Relaxed point defects in LaBi15W8O48 (P1)

Each is one defect in a periodic cell, named by the atoms that it adds and removes. Nearby atoms may have rearranged, and its site needn't be the most stable one. Unless it was free, the lattice is the bulk crystal's, which may come from another functional.

Bi in place of one O atom (Bi31La2O95W16, charge +5), loosely relaxed in r2SCAN+rVV10:
144
Lattice="-10.8528 0.0069 -0.0082 -0.0083 -0.0165 -10.8533 0.0105 -16.3984 -0.0247" pbc="T T T"
La -8.107 -9.717 -10.843
O -5.197 -14.211 -10.576
O -5.689 -10.538 -10.575
O -0.321 -10.478 -10.558
O -10.433 -14.017 -10.45
O -8.521 -5.921 -10.515
O -3.05 -5.875 -10.468
O -7.968 -2.283 -10.524
O -2.41 -2.256 -10.541
O -1.567 -12.574 -9.607
O -7.018 -12.531 -9.595
O -9.834 -3.89 -9.561
O -4.38 -3.713 -9.551
O -1.329 -16.356 -9.47
O -9.589 -8.286 -9.52
O -4.019 -8.349 -9.537
O -1.397 -8.211 -9.523
O -9.468 -16.398 -9.446
O -6.763 -16.384 -9.427
O -4.064 -0.046 -9.43
O -4.267 -12.196 -9.141
O -9.594 -11.832 -9.119
O -6.592 -8.257 -9.081
O -7.05 -4.253 -9.067
O -1.684 -4.202 -9.03
Bi -5.145 -9.988 -8.493
Bi -8.802 -6.694 -8.381
Bi -2.748 -6.931 -8.322
Bi -5.348 -15.17 -8.173
Bi -10.772 -15.111 -8.222
W -2.678 -12.382 -8.212
W -8.109 -12.271 -8.173
Bi -0.199 -9.505 -8.218
O -5.053 -5.925 -8.215
W -5.495 -3.983 -8.184
W -0.113 -4.03 -8.168
Bi -8.12 -1.234 -8.159
Bi -2.627 -1.239 -8.195
O -10.773 -5.985 -8.018
O -2.496 -10.516 -7.939
O -2.937 -14.156 -7.779
O -8.493 -14.044 -7.798
O -7.56 -10.508 -7.761
O -5.759 -2.255 -7.698
O -0.217 -2.255 -7.739
Bi -6.148 -7.34 -7.18
O -6.476 -12.677 -6.862
O -1.042 -12.503 -6.929
O -9.28 -4.071 -6.872
O -9.451 -8.261 -6.775
O -4.25 -8.253 -6.85
O -3.892 -3.973 -6.808
O -9.52 -16.392 -6.738
O -1.377 -16.383 -6.74
O -6.817 -16.348 -6.741
O -1.416 -8.183 -6.745
O -4.112 -0.045 -6.718
O -3.836 -12.086 -6.413
O -9.243 -11.931 -6.373
O -6.593 -4.564 -6.447
O -1.18 -4.372 -6.385
Bi -2.802 -15.156 -5.49
Bi -8.218 -15.091 -5.505
W -10.838 -12.264 -5.498
W -5.358 -12.345 -5.483
Bi -2.698 -9.402 -5.494
Bi -10.718 -7.034 -5.453
W -8.122 -4.185 -5.487
Bi -0.083 -1.24 -5.456
W -2.693 -4.067 -5.45
Bi -5.55 -1.252 -5.438
La -8.195 -9.875 -5.343
O -5.85 -10.563 -5.169
O -0.339 -10.451 -5.168
O -7.832 -2.383 -5.179
O -10.529 -14.037 -5.079
O -2.475 -2.266 -5.13
O -5.094 -14.144 -5.03
O -8.459 -5.96 -5.003
O -3.047 -5.867 -4.948
Bi -5.205 -6.488 -4.519
O -7.074 -12.617 -4.179
O -1.604 -12.514 -4.202
O -9.766 -3.858 -4.164
O -4.362 -3.786 -4.088
O -9.472 -16.375 -4.035
O -1.322 -16.377 -4.03
O -6.777 -16.346 -4.028
O -9.515 -8.318 -4.028
O -6.729 -8.157 -4.004
O -1.356 -8.214 -4.029
O -4.044 -0.054 -3.993
O -3.993 -8.165 -3.945
O -4.275 -12.06 -3.68
O -9.664 -11.919 -3.726
O -6.958 -4.327 -3.64
O -1.589 -4.222 -3.648
Bi -10.793 -15.1 -2.791
Bi -5.313 -15.135 -2.813
W -8.153 -12.297 -2.779
W -2.728 -12.322 -2.798
Bi -0.104 -9.582 -2.802
W -0.023 -4.082 -2.765
Bi -2.609 -1.275 -2.758
Bi -5.522 -9.478 -2.71
Bi -8.271 -7.017 -2.743
Bi -2.583 -6.935 -2.655
W -5.478 -3.936 -2.671
Bi -8.118 -1.193 -2.728
O -7.725 -10.454 -2.563
O -10.601 -5.928 -2.464
O -5.04 -5.916 -2.476
O -2.922 -14.133 -2.399
O -2.37 -10.526 -2.415
O -5.745 -2.173 -2.371
O -8.513 -14.042 -2.312
O -0.216 -2.278 -2.297
O -6.508 -12.511 -1.468
O -0.982 -12.546 -1.467
O -9.501 -8.307 -1.362
O -9.23 -3.93 -1.435
O -3.873 -3.834 -1.381
O -9.526 -16.375 -1.319
O -1.365 -16.372 -1.325
O -6.831 -16.346 -1.315
O -1.299 -8.267 -1.348
O -3.957 -8.213 -1.324
O -4.086 -0.046 -1.293
O -6.699 -8.241 -1.242
O -3.816 -12.152 -0.978
O -9.19 -11.859 -0.95
O -6.559 -4.322 -0.937
O -1.179 -4.347 -0.949
Bi -10.776 -6.955 -0.208
Bi -2.776 -15.155 -0.098
Bi -8.218 -15.1 -0.05
W -5.356 -12.42 -0.093
W -10.769 -12.244 -0.071
Bi -2.597 -9.552 -0.123
Bi -5.282 -6.999 -0.054
Bi -0.083 -1.273 -0.067
W -8.118 -4.06 -0.038
W -2.687 -4.046 -0.022
Bi -5.524 -1.199 -0.025

Bi in place of one O atom (Bi31La2O95W16, charge +2, atomic moments summing to 0.9 μB), loosely relaxed in r2SCAN+rVV10:
144
Lattice="-10.8528 0.0069 -0.0082 -0.0083 -0.0165 -10.8533 0.0105 -16.3984 -0.0247" pbc="T T T"
W -8.16 -4.118 -10.838
O -2.359 -1.971 -10.753
O -5.655 -10.539 -10.59
W -3.015 -3.643 -10.646
O -7.807 -2.301 -10.566
O -5.189 -14.17 -10.463
O -10.505 -14.08 -10.501
O -0.379 -10.525 -10.528
O -8.32 -6.011 -10.532
O -7.092 -12.508 -9.66
O -1.628 -12.587 -9.606
O -9.45 -16.4 -9.472
O -6.761 -16.375 -9.457
O -6.772 -8.223 -9.465
O -1.304 -16.344 -9.447
O -9.418 -8.459 -9.441
O -1.462 -8.177 -9.399
O -4.128 -8.047 -9.357
O -6.732 -4.371 -9.353
O -1.442 -4.195 -9.42
O -4.027 -0.032 -9.413
O -9.524 -3.893 -9.321
O -4.125 -3.691 -9.213
O -4.298 -12.134 -9.084
O -9.695 -11.992 -9.104
Bi -5.322 -15.151 -8.236
Bi -10.74 -15.113 -8.236
W -8.15 -12.31 -8.213
W -2.738 -12.343 -8.202
Bi -0.171 -9.495 -8.215
Bi -5.439 -9.441 -8.216
Bi -8.203 -7.074 -8.174
Bi -8.067 -1.268 -8.191
W -0.061 -4.116 -8.147
Bi -2.604 -1.194 -8.096
O -7.74 -10.501 -7.908
Bi -2.861 -6.958 -7.866
O -10.689 -5.928 -7.883
W -5.652 -4.113 -7.915
O -8.413 -14.102 -7.81
O -2.411 -10.542 -7.819
O -5.836 -2.25 -7.775
O -0.325 -2.282 -7.755
O -2.975 -14.136 -7.746
O -5.019 -5.858 -7.708
O -6.478 -12.557 -6.891
O -1.012 -12.571 -6.919
O -6.818 -16.382 -6.75
O -9.538 -8.27 -6.792
O -6.739 -8.214 -6.804
O -1.364 -16.356 -6.724
O -1.383 -8.223 -6.687
O -1.537 -4.347 -6.691
O -4.08 -0.056 -6.704
O -9.529 -0.011 -6.742
O -4.066 -8.278 -6.635
O -6.973 -4.402 -6.636
O -9.632 -3.941 -6.576
O -4.179 -3.709 -6.509
O -3.823 -12.084 -6.363
O -9.197 -12.007 -6.365
Bi -8.217 -15.143 -5.511
Bi -2.799 -15.136 -5.474
W -5.37 -12.354 -5.487
W -10.806 -12.299 -5.515
La -8.156 -9.771 -5.5
Bi -10.697 -6.955 -5.515
Bi -5.482 -6.972 -5.474
Bi -5.556 -1.297 -5.496
Bi -0.064 -1.293 -5.5
Bi -2.581 -9.568 -5.449
W -2.763 -4.014 -5.405
W -8.345 -4.09 -5.291
O -0.269 -10.469 -5.243
O -3.166 -5.916 -5.18
O -7.887 -2.283 -5.162
O -5.115 -14.152 -5.085
O -10.54 -14.077 -5.068
O -5.801 -10.565 -5.067
O -8.461 -5.978 -5.068
O -2.309 -2.249 -5.094
O -7.072 -12.654 -4.2
O -1.596 -12.456 -4.197
O -9.542 -8.255 -4.067
O -1.391 -8.218 -4.052
O -6.753 -16.37 -4.036
O -1.301 -16.375 -4.032
O -6.801 -8.285 -4.045
O -4.131 -8.225 -4.033
O -6.805 -4.312 -3.954
O -9.462 -0.007 -4.021
O -4.042 -0.046 -4.019
O -1.407 -4.444 -3.902
O -9.625 -3.863 -3.85
O -4.09 -3.72 -3.856
O -4.282 -12.099 -3.657
O -9.658 -11.983 -3.7
Bi -2.844 -6.779 -3.139
Bi -8.143 -7.032 -2.858
Bi -5.307 -15.153 -2.815
Bi -10.766 -15.127 -2.804
W -8.135 -12.338 -2.789
W -2.72 -12.327 -2.783
Bi -5.514 -9.56 -2.837
Bi -0.071 -9.512 -2.79
Bi -8.056 -1.259 -2.769
Bi -2.602 -1.257 -2.761
W -5.494 -4.066 -2.73
O -7.648 -10.522 -2.552
W -0.147 -4.161 -2.583
O -5.04 -5.856 -2.495
O -2.905 -14.14 -2.436
O -2.429 -10.511 -2.359
O -5.836 -2.236 -2.352
O -8.447 -14.089 -2.315
O -10.581 -5.946 -2.309
O -0.39 -2.329 -2.284
O -1.012 -12.545 -1.476
O -9.264 -8.431 -1.461
O -6.473 -12.549 -1.447
O -6.556 -8.232 -1.361
O -6.825 -16.345 -1.34
O -1.332 -16.333 -1.331
O -1.097 -8.367 -1.264
O -6.894 -4.392 -1.271
O -9.511 -0.001 -1.309
O -4.1 -0.018 -1.307
O -1.665 -4.355 -1.175
O -3.696 -7.788 -1.073
O -9.574 -3.906 -1.108
O -4.261 -3.758 -1.066
O -9.23 -11.918 -0.95
O -3.777 -12.191 -0.946
Bi -2.782 -15.169 -0.073
Bi -8.205 -15.109 -0.07
W -5.332 -12.352 -0.057
W -10.808 -12.287 -0.063
Bi -2.527 -9.537 -0.129
Bi -10.293 -7.084 -0.138
Bi -2.256 -6.262 -0.072
Bi -5.59 -1.259 -0.091
Bi -0.043 -1.251 -0.066
La -7.965 -9.845 -0.033
Bi -5.522 -6.925 -0.019

Bi in place of one O atom (Bi31La2O95W16, charge +4, atomic moments summing to 0.9 μB), loosely relaxed in r2SCAN+rVV10:
144
Lattice="-10.8528 0.0069 -0.0082 -0.0083 -0.0165 -10.8533 0.0105 -16.3984 -0.0247" pbc="T T T"
La -8.079 -9.669 -10.809
O -5.195 -14.268 -10.653
O -0.422 -10.48 -10.596
O -2.473 -2.247 -10.603
O -10.349 -14.016 -10.482
O -8.68 -5.86 -10.511
O -7.873 -2.296 -10.528
O -5.632 -10.564 -10.434
O -3.016 -5.873 -10.385
O -9.841 -3.772 -9.555
O -4.408 -3.742 -9.554
O -1.32 -16.371 -9.481
O -6.929 -12.614 -9.51
O -1.43 -12.641 -9.532
O -9.701 -8.258 -9.501
O -1.554 -8.231 -9.493
O -6.963 -7.916 -9.534
O -6.76 -16.387 -9.432
O -9.464 -0.013 -9.431
O -4.049 -0.042 -9.424
O -9.487 -11.761 -9.278
O -4.188 -12.318 -9.204
O -4.374 -8.23 -9.117
O -7.063 -4.317 -9.071
O -1.692 -4.11 -9.014
Bi -4.902 -10.457 -8.357
Bi -8.739 -6.691 -8.384
Bi -5.342 -15.181 -8.181
Bi -10.74 -15.126 -8.227
W -8.117 -12.242 -8.151
Bi -0.23 -9.484 -8.239
Bi -2.708 -6.87 -8.223
W -5.521 -4.007 -8.177
W -0.108 -4.013 -8.166
Bi -8.1 -1.248 -8.167
Bi -2.618 -1.242 -8.191
W -2.508 -12.504 -8.081
O -2.649 -10.544 -8.093
O -10.777 -5.943 -8.074
O -5.08 -5.89 -8.037
O -2.943 -14.251 -7.872
O -8.551 -14.018 -7.806
O -7.524 -10.462 -7.845
O -5.775 -2.248 -7.745
O -0.227 -2.241 -7.661
Bi -5.935 -7.749 -7.633
O -1.105 -12.451 -6.852
O -9.297 -4.069 -6.871
O -6.818 -16.351 -6.756
O -6.564 -12.646 -6.786
O -9.426 -8.268 -6.788
O -3.885 -3.925 -6.801
O -9.514 -16.387 -6.743
O -1.378 -16.381 -6.733
O -1.348 -8.2 -6.742
O -4.117 -0.067 -6.713
O -3.9 -12.158 -6.526
O -9.296 -11.844 -6.522
O -4.039 -8.007 -6.49
O -6.609 -4.419 -6.403
O -1.192 -4.387 -6.369
Bi -8.225 -15.087 -5.509
Bi -10.682 -7.021 -5.462
W -8.143 -4.141 -5.474
Bi -5.569 -1.276 -5.466
Bi -0.073 -1.255 -5.462
Bi -2.806 -15.214 -5.433
W -5.366 -12.374 -5.426
W -10.77 -12.215 -5.381
La -8.182 -9.866 -5.403
Bi -2.653 -9.343 -5.388
W -2.699 -4.049 -5.437
O -5.805 -10.554 -5.176
O -7.924 -2.316 -5.168
O -10.46 -14.022 -5.133
O -0.283 -10.398 -5.149
O -2.433 -2.252 -5.118
O -5.081 -14.178 -5.039
O -8.466 -5.927 -5.002
O -3.053 -5.834 -4.896
Bi -5.168 -6.615 -4.806
O -9.819 -3.84 -4.165
O -6.92 -12.625 -4.069
O -1.466 -12.497 -4.111
O -6.726 -8.185 -4.093
O -4.394 -3.728 -4.118
O -9.453 -16.364 -4.028
O -6.758 -16.372 -4.033
O -1.331 -16.37 -4.019
O -9.501 -8.301 -4.036
O -1.353 -8.142 -3.997
O -4.047 -0.091 -3.994
O -9.507 -11.885 -3.862
O -4.136 -12.046 -3.803
O -3.993 -8.166 -3.845
O -7.02 -4.256 -3.649
O -1.627 -4.211 -3.607
Bi -5.313 -15.166 -2.799
Bi -10.77 -15.116 -2.772
W -2.682 -12.343 -2.753
Bi -5.546 -9.496 -2.759
Bi -0.068 -9.521 -2.763
Bi -8.228 -7.006 -2.785
Bi -8.096 -1.223 -2.751
W -8.098 -12.273 -2.721
W -0.048 -4.076 -2.747
W -5.492 -4.011 -2.72
Bi -2.596 -1.304 -2.737
O -7.715 -10.406 -2.589
Bi -2.673 -6.896 -2.601
O -5.082 -5.938 -2.642
O -2.942 -14.154 -2.44
O -10.584 -5.897 -2.436
O -8.527 -14.02 -2.333
O -2.362 -10.526 -2.327
O -5.735 -2.256 -2.257
O -0.264 -2.255 -2.294
O -1.052 -12.606 -1.41
O -6.598 -12.443 -1.367
O -9.501 -8.266 -1.352
O -6.691 -8.201 -1.358
O -3.886 -3.966 -1.388
O -9.242 -3.844 -1.444
O -9.519 -16.392 -1.32
O -6.813 -16.373 -1.33
O -1.359 -16.364 -1.329
O -1.327 -8.284 -1.339
O -4.073 -0.059 -1.301
O -3.974 -8.197 -1.183
O -3.898 -12.171 -1.066
O -9.29 -11.794 -1.085
O -6.615 -4.453 -0.959
O -1.178 -4.346 -0.922
Bi -2.6 -9.624 -0.157
Bi -10.82 -6.932 -0.194
Bi -2.782 -15.17 -0.085
W -10.771 -12.25 -0.054
Bi -5.387 -6.943 -0.106
W -8.139 -4.059 -0.051
Bi -0.097 -1.289 -0.084
Bi -8.195 -15.124 -0.046
W -5.357 -12.458 -0.039
W -2.709 -4.065 -0.012
Bi -5.511 -1.245 -0.038

Bi in place of one W atom (Bi31La2O96W15, charge -3), loosely relaxed in r2SCAN+rVV10:
144
Lattice="-10.8528 0.0069 -0.0082 -0.0083 -0.0165 -10.8533 0.0105 -16.3984 -0.0247" pbc="T T T"
O -5.878 -10.497 -10.856
W -5.336 -12.304 -10.846
O -10.291 -14.132 -10.674
O -0.245 -10.506 -10.603
O -8.461 -5.921 -10.556
O -5.142 -14.182 -10.489
O -3.106 -5.877 -10.486
O -7.861 -2.314 -10.459
O -2.381 -2.312 -10.432
O -1.522 -12.862 -9.987
O -7.21 -12.565 -9.673
O -9.805 -3.865 -9.59
O -4.382 -3.788 -9.563
O -1.294 -16.393 -9.466
O -9.54 -8.231 -9.465
O -6.794 -8.213 -9.458
O -4.114 -8.212 -9.471
O -1.378 -8.094 -9.497
O -4.053 -0.115 -9.456
O -9.445 -0.02 -9.437
O -6.74 -0.048 -9.446
O -4.719 -11.957 -9.112
O -7.032 -4.359 -9.051
O -9.788 -12.08 -9.015
O -1.602 -4.381 -9.029
Bi -10.734 -15.124 -8.269
Bi -5.262 -15.118 -8.272
W -8.204 -12.322 -8.204
Bi -2.749 -12.265 -8.174
Bi -5.526 -9.443 -8.179
Bi -0.206 -9.42 -8.166
Bi -8.225 -7.024 -8.191
Bi -2.861 -6.891 -8.236
W -5.478 -4.094 -8.168
W -0.034 -4.116 -8.162
Bi -8.037 -1.271 -8.213
Bi -2.602 -1.292 -8.207
O -7.805 -10.497 -7.951
O -5.072 -5.881 -7.858
O -3.123 -14.438 -7.809
O -2.397 -10.059 -7.803
O -10.485 -5.881 -7.811
O -8.449 -14.116 -7.745
O -5.767 -2.295 -7.721
O -0.293 -2.305 -7.744
O -0.796 -12.666 -6.872
O -6.488 -12.541 -6.889
O -9.206 -3.837 -6.851
O -1.369 -16.377 -6.75
O -6.752 -8.206 -6.754
O -3.79 -3.827 -6.85
O -9.561 -16.37 -6.738
O -9.5 -8.222 -6.748
O -4.085 -8.183 -6.721
O -1.315 -8.032 -6.717
O -4.141 -0.13 -6.704
O -6.867 -0.017 -6.685
O -9.115 -12.003 -6.254
O -6.553 -4.354 -6.34
O -1.141 -4.373 -6.339
O -3.853 -11.983 -6.157
Bi -2.858 -15.115 -5.643
Bi -2.614 -9.45 -5.622
Bi -8.201 -15.128 -5.501
Bi -5.43 -6.979 -5.453
Bi -10.706 -6.906 -5.481
W -8.108 -4.107 -5.452
Bi -5.55 -1.303 -5.477
Bi -0.09 -1.251 -5.467
W -10.736 -12.277 -5.405
W -5.456 -12.332 -5.424
La -8.166 -9.726 -5.431
W -2.688 -4.097 -5.449
O -0.229 -10.447 -5.203
O -5.158 -14.16 -5.095
O -5.876 -10.539 -5.064
O -8.449 -5.91 -5.125
O -3.082 -5.874 -5.072
O -7.857 -2.303 -5.012
O -2.392 -2.294 -5.033
O -10.488 -14.059 -4.903
O -1.663 -12.435 -4.232
O -9.806 -3.864 -4.161
O -7.056 -12.624 -4.094
O -4.368 -3.807 -4.145
O -6.747 -16.36 -4.018
O -1.287 -16.382 -4.027
O -9.527 -8.257 -4.014
O -6.804 -8.189 -4.014
O -4.131 -8.192 -4.027
O -1.374 -8.128 -4.025
O -9.448 -0.026 -4.001
O -4.047 -0.05 -4.007
O -4.318 -12.119 -3.572
O -9.636 -11.94 -3.615
O -7.019 -4.361 -3.621
O -1.607 -4.343 -3.606
Bi -10.738 -15.114 -2.769
Bi -5.306 -15.142 -2.801
W -2.723 -12.285 -2.768
Bi -0.154 -9.431 -2.767
Bi -8.209 -6.996 -2.761
Bi -2.845 -6.907 -2.834
Bi -8.046 -1.266 -2.757
Bi -2.606 -1.256 -2.8
Bi -5.539 -9.472 -2.72
W -5.463 -4.087 -2.745
W -0.038 -4.113 -2.737
W -8.129 -12.308 -2.629
O -7.705 -10.456 -2.507
O -2.423 -10.49 -2.357
O -10.516 -5.887 -2.402
O -5.056 -5.874 -2.407
O -8.523 -14.13 -2.334
O -2.865 -14.095 -2.323
O -5.737 -2.283 -2.337
O -0.269 -2.302 -2.298
O -0.846 -12.484 -1.678
O -6.771 -16.376 -1.36
O -6.49 -12.65 -1.445
O -9.516 -8.25 -1.359
O -6.754 -8.145 -1.362
O -9.203 -3.854 -1.433
O -3.788 -3.806 -1.41
O -4.038 -8.2 -1.287
O -1.342 -8.145 -1.309
O -9.487 -0.054 -1.284
O -4.091 -0.043 -1.314
O -1.378 -0.007 -1.267
O -3.768 -12.109 -0.886
O -9.114 -11.929 -0.895
O -1.144 -4.371 -0.911
O -6.546 -4.342 -0.92
Bi -8.194 -15.074 -0.106
Bi -2.803 -15.143 -0.079
W -0.038 -12.332 -0.082
Bi -2.619 -9.405 -0.063
Bi -5.416 -6.964 -0.071
Bi -10.704 -6.924 -0.083
Bi -5.52 -1.273 -0.07
Bi -0.064 -1.286 -0.065
La -8.165 -9.748 -0.034
W -8.102 -4.105 -0.033
W -2.686 -4.09 -0.014

Bi in place of one W atom (Bi31La2O96W15, charge -1), loosely relaxed in r2SCAN+rVV10:
144
Lattice="-10.8528 0.0069 -0.0082 -0.0083 -0.0165 -10.8533 0.0105 -16.3984 -0.0247" pbc="T T T"
La -8.148 -9.732 -10.855
O -0.367 -10.42 -10.732
O -5.011 -14.184 -10.578
O -5.822 -10.565 -10.584
O -8.49 -5.914 -10.541
O -3.083 -5.888 -10.496
O -10.486 -14.041 -10.431
O -7.828 -2.308 -10.438
O -2.411 -2.303 -10.441
O -7.017 -12.822 -9.797
O -1.658 -12.495 -9.624
O -9.796 -3.844 -9.562
O -4.38 -3.812 -9.557
O -6.738 -16.391 -9.459
O -9.546 -8.253 -9.47
O -6.783 -8.179 -9.469
O -4.109 -8.204 -9.479
O -1.41 -8.159 -9.481
O -9.487 -0.062 -9.436
O -4.028 -0.049 -9.438
O -1.323 -0.018 -9.439
O -9.865 -11.746 -9.162
O -4.322 -12.094 -9.067
O -7.029 -4.373 -9.037
O -1.601 -4.36 -9.03
Bi -5.317 -15.122 -8.281
Bi -2.834 -6.9 -8.25
Bi -10.766 -15.152 -8.228
W -2.752 -12.295 -8.213
Bi -0.132 -9.466 -8.219
Bi -5.516 -9.446 -8.199
Bi -8.22 -7.006 -8.21
W -5.474 -4.1 -8.158
Bi -8.051 -1.282 -8.21
Bi -2.624 -1.301 -8.222
Bi -8.161 -12.343 -8.132
W -0.04 -4.114 -8.15
O -7.766 -10.348 -8.029
O -8.507 -14.311 -7.834
O -2.959 -14.11 -7.783
O -2.418 -10.498 -7.843
O -10.509 -5.89 -7.809
O -5.058 -5.885 -7.835
O -5.752 -2.288 -7.729
O -0.312 -2.304 -7.718
O -6.347 -12.653 -6.902
O -1.014 -12.528 -6.892
O -9.511 -8.256 -6.783
O -6.734 -8.185 -6.784
O -9.215 -3.831 -6.837
O -3.795 -3.824 -6.833
O -6.817 -16.371 -6.744
O -4.04 -8.209 -6.743
O -1.351 -8.148 -6.744
O -9.554 -0.05 -6.709
O -4.122 -0.01 -6.725
O -1.413 -0.015 -6.704
O -3.764 -12.084 -6.318
O -6.559 -4.366 -6.339
O -1.145 -4.372 -6.327
O -9.203 -11.94 -6.214
Bi -8.235 -15.151 -5.52
Bi -2.799 -15.148 -5.517
Bi -2.615 -9.433 -5.506
Bi -5.388 -6.962 -5.509
Bi -10.725 -6.939 -5.532
Bi -5.53 -1.27 -5.506
Bi -0.111 -1.308 -5.488
W -5.32 -12.323 -5.445
W -0.015 -12.285 -5.431
La -8.128 -9.688 -5.45
W -8.108 -4.108 -5.445
W -2.692 -4.1 -5.437
O -5.793 -10.542 -5.173
O -10.557 -14.08 -5.065
O -0.304 -10.46 -5.132
O -8.477 -5.908 -5.123
O -3.09 -5.88 -5.071
O -5.099 -14.119 -4.981
O -7.827 -2.296 -5.021
O -2.398 -2.293 -5.014
O -7.122 -12.565 -4.239
O -1.614 -12.498 -4.128
O -9.792 -3.847 -4.144
O -4.377 -3.797 -4.134
O -6.741 -16.367 -4.028
O -1.307 -16.376 -4.027
O -9.532 -8.251 -4.032
O -6.782 -8.187 -4.026
O -4.097 -8.214 -4.048
O -1.4 -8.149 -4.036
O -9.461 -0.026 -4.002
O -4.025 -0.04 -4.001
O -9.728 -12.03 -3.62
O -4.27 -12.032 -3.635
O -7.03 -4.353 -3.612
O -1.599 -4.359 -3.603
Bi -10.75 -15.143 -2.786
Bi -5.306 -15.138 -2.786
W -8.155 -12.312 -2.783
Bi -8.217 -6.997 -2.773
Bi -2.839 -6.886 -2.817
Bi -8.039 -1.268 -2.777
Bi -2.606 -1.288 -2.779
W -2.736 -12.283 -2.693
Bi -5.518 -9.434 -2.742
Bi -0.142 -9.437 -2.749
W -5.472 -4.091 -2.737
W -0.034 -4.107 -2.73
O -7.768 -10.49 -2.514
O -2.381 -10.472 -2.379
O -10.5 -5.882 -2.381
O -5.065 -5.879 -2.425
O -8.427 -14.093 -2.318
O -2.99 -14.113 -2.347
O -5.742 -2.279 -2.3
O -0.296 -2.293 -2.317
O -6.406 -12.555 -1.57
O -1.033 -12.561 -1.439
O -9.215 -3.821 -1.406
O -3.794 -3.825 -1.408
O -6.797 -16.38 -1.31
O -1.359 -16.383 -1.326
O -9.506 -8.241 -1.347
O -6.744 -8.184 -1.348
O -4.05 -8.205 -1.328
O -1.357 -8.124 -1.332
O -4.075 -0.051 -1.294
O -9.531 -0.025 -1.295
O -3.803 -12.054 -0.917
O -9.199 -11.954 -0.94
O -6.559 -4.358 -0.914
O -1.138 -4.355 -0.906
Bi -8.209 -15.119 -0.052
Bi -2.8 -15.118 -0.1
W -5.426 -12.346 -0.068
Bi -2.607 -9.451 -0.093
Bi -5.394 -6.956 -0.081
Bi -10.727 -6.922 -0.103
Bi -5.515 -1.286 -0.081
Bi -0.085 -1.288 -0.07
W -10.774 -12.233 -0.032
W -8.106 -4.1 -0.016
W -2.686 -4.093 -0.013
